Relaxed surfaces of ThLa3N4 (Pm-3m)

Miller indices refer to the conventional cell with roughly a = 5.3 Å. A slab's termination, or an adsorbate's site, needn't be the most stable one. Unless it was free, the lattice is the bulk crystal's, which may come from another functional.

A (100) slab with La2N2 beyond the crystal's formula (La8N10Th2), relaxed in r2SCAN:
20
Lattice="5.2577 0 0 0 5.2577 0 0 0 26.1554" pbc="T T F"
La 2.629 0 7.862
La 0 2.629 7.862
N 2.629 2.629 7.948
N 0 0 8.139
N 2.629 0 10.315
N 0 2.629 10.315
Th 0 0 10.44
La 2.629 2.629 10.442
N 0 0 13.078
La 2.629 0 13.078
La 0 2.629 13.078
N 2.629 2.629 13.078
Th 0 0 15.715
La 2.629 2.629 15.714
N 2.629 0 15.841
N 0 2.629 15.841
N 0 0 18.017
N 2.629 2.629 18.207
La 2.629 0 18.293
La 0 2.629 18.293

A (100) slab with La4 beyond the crystal's formula (La16N16Th4), relaxed in r2SCAN:
36
Lattice="7.4355 0 0 0 7.4355 0 0 0 26.1554" pbc="T T F"
La 1.88 1.708 7.942
La 5.556 1.708 7.942
La 1.88 5.728 7.942
La 5.556 5.728 7.942
N 3.718 0 7.986
N 0 0 8.175
N 1.866 1.87 10.346
N 5.57 1.87 10.346
N 1.866 5.565 10.346
N 5.57 5.565 10.346
Th 0 0 10.545
La 3.718 0 10.559
La 0 3.718 10.551
Th 3.718 3.718 10.555
N 0 0 13.078
N 3.718 0 13.078
La 1.866 1.859 13.078
La 5.57 1.859 13.078
N 0 3.718 13.078
N 3.718 3.718 13.078
La 1.866 5.577 13.078
La 5.57 5.577 13.078
Th 0 0 15.61
La 3.718 0 15.596
La 0 3.718 15.604
Th 3.718 3.718 15.601
N 1.866 1.87 15.809
N 5.57 1.87 15.809
N 1.866 5.565 15.809
N 5.57 5.565 15.809
N 0 0 17.98
N 3.718 0 18.17
La 1.88 1.708 18.213
La 5.556 1.708 18.213
La 1.88 5.728 18.213
La 5.556 5.728 18.213
